Relaxed structures from a DFT study of a Si vacancy near the interface of Si3N4 on Si(001)

They can include metastable forms and reference structures, such as a clean host or a free molecule. Learned potentials proposed many of the starting structures, and made any amorphous part.

A periodic cell (H18N72Si162), relaxed in r2SCAN:
252
Lattice="11.5491 0 0 0 11.5491 0 0.5542 0.4135 28.1478" pbc="T T T"
N 11.449 5.063 0.135
N 10.953 9.025 0.111
H 7.345 6.882 0.167
N 7.056 11.089 0.27
Si 10.001 1.049 0.355
N 4.284 0.274 0.529
N 4.065 4.018 0.498
H 0.354 5.878 0.525
Si 7.492 9.399 0.567
Si 9.952 4.627 0.954
Si 2.533 3.474 1.145
Si 3.076 7.726 1.207
Si 2.666 11.516 1.209
Si 5.651 4.014 1.258
Si 5.793 0.088 1.404
Si 5.523 8.049 1.392
Si 10.249 8.687 1.718
N 8.625 9.36 1.938
Si 9.895 2.447 2.255
Si 2.272 5.694 2.316
Si 6.013 6.005 2.513
Si 9.936 6.365 2.498
Si 2.324 9.573 2.484
Si 5.994 2.102 2.599
Si 2.321 1.793 2.675
Si 5.714 9.821 2.879
Si 0.188 9.603 3.523
Si 7.902 9.69 3.574
Si 0.219 2.067 3.712
Si 8.037 2.18 3.741
Si 0.345 5.93 3.738
Si 7.987 6.012 3.804
Si 4.086 5.824 3.868
Si 4.163 1.975 4.064
Si 3.886 9.758 4.194
Si 8.039 0.128 4.989
Si 0.163 11.6 4.99
Si 0.274 3.991 5.104
Si 0.289 7.836 5.118
Si 7.994 4.06 5.152
Si 7.958 7.906 5.154
Si 4.115 3.967 5.289
Si 4.047 7.729 5.296
Si 4.056 0.131 5.46
Si 6.131 0.102 6.537
Si 9.87 0.111 6.485
Si 9.91 4.029 6.506
Si 6.038 7.842 6.547
Si 9.896 7.848 6.497
Si 2.015 0.137 6.574
Si 2.135 3.994 6.558
Si 6.08 4.013 6.56
Si 2.117 7.82 6.599
Si 9.872 2.085 7.848
Si 2.077 2.08 7.923
Si 6.063 2.066 7.891
Si 2.109 5.905 7.941
Si 6.036 5.931 7.926
Si 9.872 5.939 7.899
Si 6.037 9.743 7.928
Si 9.863 9.746 7.903
Si 2.112 9.751 7.936
Si 4.07 2.078 9.216
Si 0.183 2.114 9.305
Si 7.968 2.105 9.265
Si 0.21 5.928 9.313
Si 4.068 5.939 9.254
Si 7.946 5.933 9.286
Si 0.212 9.734 9.32
Si 7.941 9.723 9.304
Si 4.072 9.76 9.26
Si 7.933 0.158 10.583
Si 11.753 0.156 10.608
Si 4.047 4.022 10.613
Si 4.06 11.702 10.574
Si 7.924 4.034 10.67
Si 11.748 4.038 10.698
Si 0.21 7.812 10.724
Si 4.05 7.832 10.665
Si 7.913 7.807 10.714
Si 2.14 0.185 11.939
Si 5.987 0.201 11.909
Si 2.151 4.057 12.047
Si 5.948 4.058 12.004
Si 9.833 11.657 11.957
Si 9.832 4.055 12.062
Si 2.151 7.826 12.095
Si 5.95 7.819 12.072
Si 9.829 7.78 12.093
Si 2.167 2.092 13.329
Si 5.905 2.112 13.295
Si 9.833 2.05 13.253
Si 2.092 9.841 13.323
Si 5.995 9.852 13.273
Si 9.813 9.748 13.356
Si 5.902 5.899 13.528
Si 2.161 5.918 13.566
Si 9.822 5.909 13.572
Si 7.874 2.018 14.514
Si 11.751 2.02 14.586
Si 4.059 10.006 14.573
Si 7.874 9.727 14.684
Si 11.724 9.775 14.718
Si 4.038 2.188 14.776
Si 7.825 5.846 14.904
Si 11.782 5.923 14.97
Si 4.038 5.928 15.092
Si 7.854 11.722 15.914
Si 4.11 8.219 15.996
Si 11.65 11.728 16.026
Si 4.005 0.276 16.116
Si 7.87 3.744 16.063
Si 11.725 3.792 16.089
Si 7.766 7.857 16.166
Si 11.838 7.976 16.256
Si 3.989 3.82 16.548
H 9.61 9.783 17.136
Si 9.681 0.68 17.284
Si 9.799 3.159 17.276
Si 9.736 8.297 17.336
Si 2.344 8.695 17.428
Si 6.021 11.719 17.367
Si 1.99 11.798 17.422
Si 5.894 8.539 17.493
Si 6.152 3.25 17.62
Si 1.808 3.333 17.741
N 6.075 10.156 18.172
N 2.1 10.263 18.295
N 6.243 1.58 18.423
N 1.64 1.663 18.493
N 2.745 7.479 18.607
N 5.63 7.434 18.812
N 9.806 4.018 18.86
N 6.622 4.383 18.915
N 1.33 4.556 18.943
H 6.355 6.725 18.891
H 11.57 7.226 18.945
H 6.797 10.127 18.903
Si 9.924 11.173 19.414
N 3.994 5.153 19.466
Si 4.148 6.887 19.476
N 11.123 9.903 19.459
Si 8.207 4.11 19.627
Si 1.333 7.372 19.603
Si 9.811 8.732 19.653
Si 11.325 4.273 19.763
Si 1.231 10.166 19.836
Si 0.792 1.397 20.064
N 10.678 0.91 20.19
Si 6.365 1.719 20.181
Si 5.353 4.346 20.182
N 8.749 10.104 20.159
Si 2.449 4.917 20.292
H 10.061 1.678 20.435
N 7.777 2.654 20.55
N 1.606 8.759 20.63
N 5.059 2.746 20.669
N 0.538 2.962 20.677
N 1.573 11.559 20.839
N 1.709 6.346 20.863
H 3.935 10.258 20.893
N 9.282 7.784 21.026
H 6.128 8.727 21.011
N 8.381 5.082 21.054
N 10.934 5.091 21.277
N 4.104 7.203 21.26
N 5.934 0.597 21.466
H 6.504 5.818 21.635
Si 2.517 7.731 21.63
Si 8.332 9.238 21.638
N 5.762 5.13 21.672
Si 9.58 6.172 21.714
N 6.601 9.262 21.738
N 3.071 4.397 21.847
Si 8.285 3.601 21.915
N 3.95 10.408 21.903
Si 11.243 3.518 22.046
Si 4.841 1.836 22.129
N 9.773 2.755 22.232
Si 4.267 5.719 22.247
Si 5.663 10.613 22.28
Si 2.624 11.484 22.274
N 3.131 1.598 22.387
H 11.521 8.854 22.739
H 11.061 11.406 22.825
Si 2.469 3.134 22.863
N 2.324 8.04 23.233
N 11.224 7.993 23.189
N 0.788 3.119 23.263
N 8.916 9.536 23.28
N 9.277 6.385 23.47
N 7.989 3.742 23.62
Si 9.098 2.347 23.729
N 8.193 0.908 23.758
N 5.421 2.097 23.778
N 10.883 11.448 23.827
N 2.061 10.833 23.852
N 4.183 5.935 23.955
Si 9.727 8.09 23.969
N 5.978 10.893 23.977
Si 1.008 7.432 24.079
N 1.248 5.778 24.247
Si 9.205 11.07 24.182
Si 6.566 0.927 24.384
N 3.026 3.537 24.418
H 4.359 7.94 24.356
Si 2.606 9.248 24.406
Si 8.378 5.213 24.457
H 0.486 5.266 24.684
N 4.245 8.871 24.747
Si 2.78 5.215 24.786
N 7.033 6.166 24.846
Si 0.762 11.525 24.823
N 10.265 2.434 24.874
Si 11.939 2.755 24.878
Si 5.479 5.593 25.034
Si 4.434 2.796 25.061
Si 5.611 9.751 25.242
N 1.274 1.484 25.541
N 1.297 8.47 25.453
N 9.965 8.511 25.703
N 5.192 4.115 25.834
N 6.989 8.79 25.822
N 8.803 10.974 25.885
N 9.011 4.648 26.009
N 6.62 1.162 26.146
N 11.703 3.889 26.165
N 11.834 10.752 26.238
N 3.924 1.667 26.259
Si 10.007 3.278 26.299
Si 6.801 7.152 26.287
Si 11.528 9.085 26.4
Si 8.558 9.345 26.438
N 2.766 5.353 26.515
N 5.239 6.525 26.563
N 4.98 10.579 26.579
Si 8.131 0.698 26.909
Si 2.327 1.708 26.929
Si 5.11 0.661 26.954
Si 4.427 5.104 27.087
Si 1.367 4.532 27.193
H 4.397 9.996 27.164
N 9.306 1.973 27.325
N 8.066 6.839 27.423
H 7.173 3.427 27.557
Si 8.619 5.22 27.589
N 2.176 3.193 27.921
Si 11.99 11.149 27.89
H 11.67 2.303 28.02
H 3.126 8.308 27.96
N 2.063 11.899 28.032
N 7.328 4.245 28.137

A periodic cell (H18N72Si162), relaxed in r2SCAN:
252
Lattice="11.5491 0 0 0 11.5491 0 0.5542 0.4135 28.1478" pbc="T T T"
N 11.431 5.101 0.076
N 10.832 8.999 0.072
H 6.986 6.746 0.195
N 6.866 10.697 0.232
H 0.246 6.008 0.343
Si 7.447 9.047 0.432
Si 9.808 0.836 0.488
N 4.073 3.969 0.477
N 4.24 0.113 0.571
Si 9.929 4.705 0.925
Si 2.523 3.474 1.154
Si 5.69 3.885 1.206
Si 2.613 11.471 1.246
Si 3.041 7.741 1.288
Si 9.697 8.616 1.424
Si 5.77 11.401 1.406
Si 5.525 7.942 1.516
Si 9.973 2.492 2.204
Si 2.237 5.697 2.329
Si 6.033 1.951 2.522
Si 5.979 5.865 2.546
Si 9.864 6.402 2.47
Si 2.189 9.58 2.558
Si 2.338 1.786 2.683
N 9.881 9.671 2.877
Si 5.981 9.704 2.97
Si 0.247 2.119 3.73
Si 8.07 2.161 3.697
Si 0.296 6.017 3.725
Si 11.513 9.744 3.745
Si 7.962 6.01 3.821
Si 4.052 5.782 3.89
Si 8.298 9.776 3.852
Si 4.212 1.94 4.034
Si 3.971 9.725 4.167
Si 0.167 0.163 5.107
Si 8.069 0.213 5.129
Si 8.004 4.042 5.14
Si 0.261 4.056 5.099
Si 0.237 7.867 5.181
Si 7.979 7.88 5.236
Si 4.118 3.923 5.29
Si 4.038 7.711 5.304
Si 4.083 0.103 5.446
Si 9.909 4.029 6.521
Si 6.124 0.121 6.587
Si 2.059 0.154 6.605
Si 9.892 0.177 6.609
Si 2.134 3.999 6.553
Si 6.086 4.004 6.557
Si 2.111 7.837 6.61
Si 6.024 7.843 6.571
Si 9.889 7.811 6.595
Si 2.09 2.099 7.942
Si 6.061 2.085 7.925
Si 9.885 2.135 7.931
Si 2.116 5.909 7.944
Si 6.042 5.922 7.934
Si 9.876 5.907 7.962
Si 6.041 9.744 7.954
Si 2.122 9.759 7.957
Si 9.868 9.751 7.95
Si 4.073 2.1 9.242
Si 0.211 2.127 9.349
Si 7.963 2.124 9.307
Si 0.231 5.912 9.341
Si 4.073 5.94 9.261
Si 7.938 5.924 9.316
Si 0.226 9.735 9.348
Si 7.941 9.726 9.335
Si 4.077 9.766 9.282
Si 0.214 0.158 10.632
Si 4.063 0.164 10.587
Si 7.934 0.165 10.605
Si 4.052 4.035 10.636
Si 0.225 4.041 10.741
Si 7.917 4.04 10.712
Si 0.223 7.805 10.742
Si 4.058 7.832 10.677
Si 7.915 7.803 10.735
Si 5.987 0.207 11.923
Si 2.15 0.188 11.958
Si 5.944 4.063 12.032
Si 9.838 11.657 11.97
Si 2.17 4.061 12.082
Si 9.84 4.055 12.082
Si 2.163 7.82 12.112
Si 5.952 7.817 12.09
Si 9.836 7.774 12.105
Si 9.837 2.048 13.266
Si 5.904 2.112 13.312
Si 2.105 9.839 13.332
Si 5.998 9.854 13.279
Si 2.18 2.091 13.35
Si 9.819 9.744 13.361
Si 5.902 5.9 13.549
Si 2.177 5.918 13.591
Si 9.83 5.906 13.587
Si 7.876 2.016 14.523
Si 11.757 2.018 14.593
Si 4.069 10.006 14.584
Si 7.878 9.724 14.685
Si 11.733 9.771 14.715
Si 4.047 2.183 14.797
Si 7.83 5.839 14.914
Si 11.791 5.916 14.979
Si 4.048 5.923 15.117
Si 7.857 11.716 15.917
Si 4.125 8.215 16
Si 11.658 11.721 16.022
Si 4.017 0.27 16.133
Si 7.872 3.738 16.073
Si 11.73 3.787 16.097
Si 7.769 7.853 16.16
Si 11.852 7.971 16.248
Si 3.999 3.808 16.572
H 9.624 9.781 17.11
Si 9.689 0.678 17.274
Si 9.801 3.155 17.28
Si 9.746 8.294 17.305
Si 2.354 8.684 17.421
Si 6.033 11.706 17.384
Si 1.994 11.787 17.419
Si 5.906 8.53 17.496
Si 6.166 3.231 17.64
Si 1.808 3.313 17.745
N 6.089 10.142 18.182
N 2.105 10.251 18.285
N 6.266 1.564 18.443
N 1.63 1.644 18.493
N 2.755 7.451 18.584
N 5.639 7.412 18.803
N 9.803 4 18.869
N 6.64 4.35 18.94
N 1.331 4.531 18.948
H 6.375 6.717 18.902
H 11.575 7.191 18.911
H 6.82 10.112 18.905
N 11.118 9.895 19.439
Si 9.916 11.16 19.393
N 4.004 5.128 19.461
Si 4.156 6.863 19.46
Si 1.336 7.344 19.572
Si 9.806 8.719 19.611
Si 8.217 4.072 19.662
Si 11.324 4.253 19.767
Si 1.224 10.152 19.817
Si 0.771 1.373 20.059
N 8.731 10.086 20.105
N 10.655 0.884 20.206
Si 6.391 1.7 20.204
Si 5.363 4.325 20.193
Si 2.454 4.9 20.282
H 10.032 1.663 20.384
N 7.815 2.615 20.592
N 1.601 8.737 20.587
N 5.088 2.728 20.694
N 0.503 2.932 20.666
N 1.712 6.331 20.843
N 1.56 11.54 20.83
H 3.924 10.254 20.871
N 9.27 7.766 20.971
H 6.113 8.696 20.994
N 8.383 5.04 21.083
N 4.105 7.187 21.24
N 10.933 5.066 21.279
N 5.953 0.577 21.477
H 6.501 5.81 21.646
Si 2.518 7.726 21.596
Si 8.323 9.231 21.59
N 5.76 5.121 21.676
Si 9.574 6.163 21.68
N 6.595 9.243 21.706
N 3.068 4.371 21.83
N 3.943 10.399 21.882
Si 8.302 3.566 21.975
Si 4.859 1.81 22.149
Si 11.236 3.482 22.051
Si 4.257 5.703 22.229
Si 5.66 10.591 22.263
Si 2.618 11.475 22.26
N 3.147 1.577 22.373
N 9.782 2.745 22.366
H 11.531 8.827 22.623
H 11.02 11.567 22.847
Si 2.481 3.104 22.853
N 11.226 7.992 23.113
N 0.797 3.031 23.235
N 2.306 8.084 23.18
N 8.931 9.563 23.214
N 9.249 6.43 23.404
N 7.988 3.78 23.682
N 8.189 0.953 23.842
N 5.408 2.057 23.814
N 2.039 10.851 23.847
Si 9.096 2.403 23.892
N 4.168 5.918 23.929
Si 9.731 8.103 23.888
N 10.853 11.534 23.852
Si 1.007 7.437 24.011
N 5.973 10.868 23.952
N 1.303 5.793 24.127
H 4.328 7.934 24.241
Si 9.181 11.08 24.169
Si 6.548 0.887 24.428
N 3.028 3.512 24.411
Si 8.363 5.308 24.418
Si 2.578 9.255 24.38
H 0.549 5.258 24.541
N 4.209 8.84 24.684
Si 2.781 5.2 24.762
N 6.982 6.188 24.785
Si 0.746 11.531 24.83
Si 11.974 2.743 24.864
Si 5.456 5.567 24.999
N 10.254 2.559 25.077
Si 4.423 2.771 25.087
Si 5.551 9.729 25.196
N 1.259 8.459 25.409
N 1.244 1.477 25.594
N 9.94 8.445 25.629
N 6.915 8.758 25.726
N 5.203 4.096 25.816
N 8.753 10.861 25.832
N 11.955 4.08 25.931
N 9.128 4.97 25.957
N 6.554 1.012 26.19
Si 10.296 3.8 26.221
Si 6.731 7.146 26.229
N 11.819 10.727 26.226
N 3.9 1.685 26.336
Si 11.473 9.063 26.348
Si 8.498 9.237 26.334
N 2.816 5.352 26.503
N 5.203 6.509 26.532
N 4.817 10.528 26.506
Si 8.011 0.416 26.967
Si 5.034 0.576 26.981
Si 2.292 1.711 26.974
Si 4.453 5.078 27.072
H 4.223 9.924 27.056
Si 1.43 4.592 27.174
N 7.902 6.83 27.449
Si 8.616 5.29 27.594
N 9.057 1.503 27.703
H 10.255 3.488 27.65
Si 11.961 11.109 27.883
N 2.067 3.196 27.962
H 7.741 3.187 27.957
H 3.151 8.317 28.019
N 7.449 4.153 28.136
N 2.015 11.89 28.058

A periodic cell (H18N72Si162, charge -1, net moment 1 μB), relaxed in r2SCAN:
252
Lattice="11.5491 0 0 0 11.5491 0 0.5542 0.4135 28.1478" pbc="T T T"
N 11.425 5.08 0.101
H 7.511 7.068 0.226
N 11.034 9.054 0.154
N 6.953 11.125 0.166
Si 9.7 0.65 0.376
H 0.258 5.948 0.448
N 4.26 0.277 0.504
N 4.011 3.953 0.493
Si 8.389 10.166 0.497
Si 9.931 4.56 0.9
Si 2.469 3.416 1.146
Si 5.609 3.872 1.234
Si 2.664 11.486 1.178
Si 2.818 7.565 1.287
Si 5.755 11.532 1.342
Si 5.175 7.711 1.433
Si 10.374 8.643 1.794
N 8.771 9.401 2.021
Si 9.877 2.305 2.178
Si 2.15 5.553 2.389
Si 5.94 5.806 2.544
Si 9.952 6.301 2.495
Si 2.31 9.535 2.475
Si 5.978 1.969 2.584
Si 2.294 1.726 2.675
Si 5.741 9.617 2.662
Si 7.875 9.612 3.547
Si 0.241 9.552 3.586
Si 0.175 1.972 3.694
Si 8.034 2.083 3.712
Si 0.278 5.834 3.813
Si 7.968 5.946 3.77
Si 4.014 5.705 3.894
Si 4.148 1.897 4.05
Si 3.968 9.65 4.094
Si 0.152 11.537 5.014
Si 7.985 11.597 4.986
Si 0.224 3.88 5.126
Si 7.975 3.98 5.116
Si 7.948 7.832 5.13
Si 0.304 7.763 5.151
Si 4.078 3.862 5.315
Si 4.038 7.652 5.27
Si 4.065 11.57 5.404
Si 6.067 3.944 6.547
Si 9.866 3.947 6.514
Si 6.027 7.78 6.529
Si 9.885 7.785 6.49
Si 6.106 11.589 6.54
Si 9.835 11.586 6.477
Si 2.1 3.904 6.57
Si 2.132 7.757 6.612
Si 2.03 11.599 6.555
Si 2.076 1.991 7.922
Si 6.047 2.006 7.891
Si 9.841 2.008 7.851
Si 2.107 5.832 7.938
Si 6.029 5.869 7.911
Si 9.858 5.875 7.892
Si 2.112 9.687 7.944
Si 6.022 9.678 7.924
Si 9.845 9.681 7.902
Si 4.062 2.026 9.223
Si 7.948 2.045 9.273
Si 11.719 2.044 9.293
Si 0.202 5.874 9.304
Si 4.065 5.88 9.251
Si 7.935 5.881 9.281
Si 0.202 9.68 9.315
Si 4.067 9.708 9.268
Si 7.925 9.668 9.304
Si 4.044 3.972 10.617
Si 11.742 11.649 10.61
Si 4.056 11.653 10.582
Si 7.921 11.653 10.589
Si 7.914 3.985 10.668
Si 11.745 3.981 10.684
Si 4.044 7.779 10.665
Si 7.903 7.755 10.714
Si 11.753 7.759 10.721
Si 2.131 11.695 11.942
Si 5.98 11.709 11.918
Si 2.144 4.018 12.045
Si 5.944 4.018 12.009
Si 9.824 11.615 11.96
Si 9.829 4.014 12.054
Si 9.823 7.74 12.09
Si 2.145 7.786 12.096
Si 5.942 7.779 12.077
Si 9.83 2.015 13.252
Si 2.163 2.058 13.333
Si 5.902 2.076 13.302
Si 2.09 9.805 13.327
Si 5.99 9.814 13.281
Si 9.81 9.709 13.358
Si 5.898 5.864 13.534
Si 2.157 5.882 13.569
Si 9.822 5.872 13.567
Si 7.874 1.994 14.517
Si 11.747 1.999 14.59
Si 4.056 9.985 14.581
Si 7.874 9.701 14.689
Si 11.721 9.751 14.721
Si 4.036 2.166 14.782
Si 7.826 5.822 14.904
Si 11.779 5.899 14.973
Si 4.035 5.902 15.098
Si 7.861 11.7 15.917
Si 4.111 8.199 16.003
Si 11.648 11.709 16.027
Si 4.009 0.261 16.127
Si 7.875 3.725 16.063
Si 11.723 3.773 16.096
Si 7.771 7.834 16.17
Si 11.84 7.956 16.26
Si 3.994 3.8 16.56
H 9.614 9.766 17.13
Si 9.684 0.67 17.291
Si 9.796 3.152 17.291
Si 9.74 8.283 17.343
Si 2.345 8.689 17.432
Si 6.034 11.71 17.377
Si 1.986 11.792 17.426
Si 5.901 8.527 17.493
Si 6.169 3.241 17.63
Si 1.805 3.327 17.751
N 6.083 10.143 18.173
N 2.096 10.257 18.296
N 6.277 1.572 18.43
N 1.625 1.655 18.495
N 2.752 7.481 18.611
N 5.64 7.428 18.814
N 9.798 4.023 18.867
N 6.635 4.379 18.919
N 1.335 4.56 18.946
H 6.361 6.714 18.892
H 6.797 10.111 18.911
H 11.58 7.229 18.951
Si 9.918 11.17 19.424
N 4 5.158 19.453
Si 4.156 6.889 19.48
N 11.121 9.903 19.463
Si 1.341 7.378 19.612
Si 8.212 4.117 19.663
Si 9.811 8.73 19.659
Si 11.322 4.285 19.766
Si 1.229 10.168 19.841
Si 0.774 1.397 20.071
N 8.74 10.099 20.15
N 10.659 0.904 20.215
Si 6.381 1.725 20.193
Si 5.353 4.345 20.175
Si 2.46 4.928 20.291
H 10.044 1.67 20.47
N 5.055 2.742 20.643
N 7.777 2.674 20.595
N 1.615 8.765 20.63
N 0.509 2.964 20.662
N 1.566 11.562 20.84
N 1.722 6.355 20.869
H 3.937 10.284 20.887
N 9.286 7.791 21.032
H 6.124 8.722 21.018
N 8.385 5.101 21.081
N 10.94 5.109 21.275
N 4.117 7.208 21.258
N 5.932 0.6 21.459
H 6.53 5.797 21.625
Si 2.532 7.744 21.637
Si 8.333 9.241 21.643
N 5.769 5.129 21.659
Si 9.588 6.188 21.742
N 6.6 9.265 21.737
N 3.09 4.405 21.836
N 3.949 10.419 21.899
Si 11.243 3.532 22.048
Si 8.278 3.633 21.972
Si 4.832 1.844 22.11
N 9.77 2.802 22.289
Si 4.288 5.728 22.254
Si 5.664 10.618 22.281
Si 2.621 11.493 22.28
N 3.13 1.606 22.369
H 11.544 8.913 22.787
H 11.058 11.475 22.811
Si 2.481 3.146 22.857
N 0.805 3.103 23.229
N 11.245 8.039 23.208
N 2.346 8.078 23.232
N 8.921 9.565 23.267
N 9.296 6.425 23.495
N 8.189 0.981 23.734
N 5.417 2.13 23.744
N 7.998 3.813 23.68
Si 9.109 2.421 23.81
N 10.874 11.494 23.813
N 2.06 10.849 23.855
N 4.229 5.964 23.958
Si 9.745 8.132 23.99
N 5.996 10.911 23.967
Si 1.036 7.457 24.082
Si 9.187 11.122 24.144
N 1.296 5.809 24.213
Si 6.56 0.962 24.345
H 4.407 7.974 24.29
N 3.056 3.57 24.391
Si 2.636 9.27 24.419
Si 8.421 5.271 24.548
H 0.563 5.277 24.692
N 4.286 8.884 24.727
Si 2.813 5.24 24.782
Si 0.749 11.547 24.819
Si 11.943 2.792 24.852
N 7.079 6.25 24.935
N 10.27 2.51 24.953
Si 4.459 2.846 25.045
Si 5.521 5.657 25.067
Si 5.626 9.791 25.261
N 1.259 1.503 25.533
N 1.332 8.481 25.468
N 9.982 8.562 25.72
N 5.227 4.157 25.823
N 8.732 11.029 25.804
N 11.823 4.005 26.013
N 6.994 8.879 25.962
N 6.557 1.218 26.093
N 9.066 4.727 26.091
N 11.834 10.758 26.229
N 3.912 1.756 26.26
Si 10.112 3.361 26.449
Si 6.803 7.229 26.389
Si 11.56 9.097 26.421
N 2.802 5.349 26.518
Si 8.611 9.448 26.496
N 4.874 10.641 26.514
N 5.243 6.553 26.608
Si 8.065 0.766 26.823
Si 5.067 0.705 26.925
Si 2.311 1.745 26.909
Si 4.443 5.109 27.1
Si 1.373 4.567 27.16
H 4.376 10.043 27.158
N 9.288 1.914 27.29
H 7.086 3.547 27.386
N 8.043 6.919 27.533
Si 8.587 5.284 27.666
N 2.06 3.181 27.94
H 10.562 3.65 27.913
Si 12.053 11.212 27.862
H 2.92 8.116 28.021
N 2.126 11.9 27.972
N 7.268 4.259 28.086
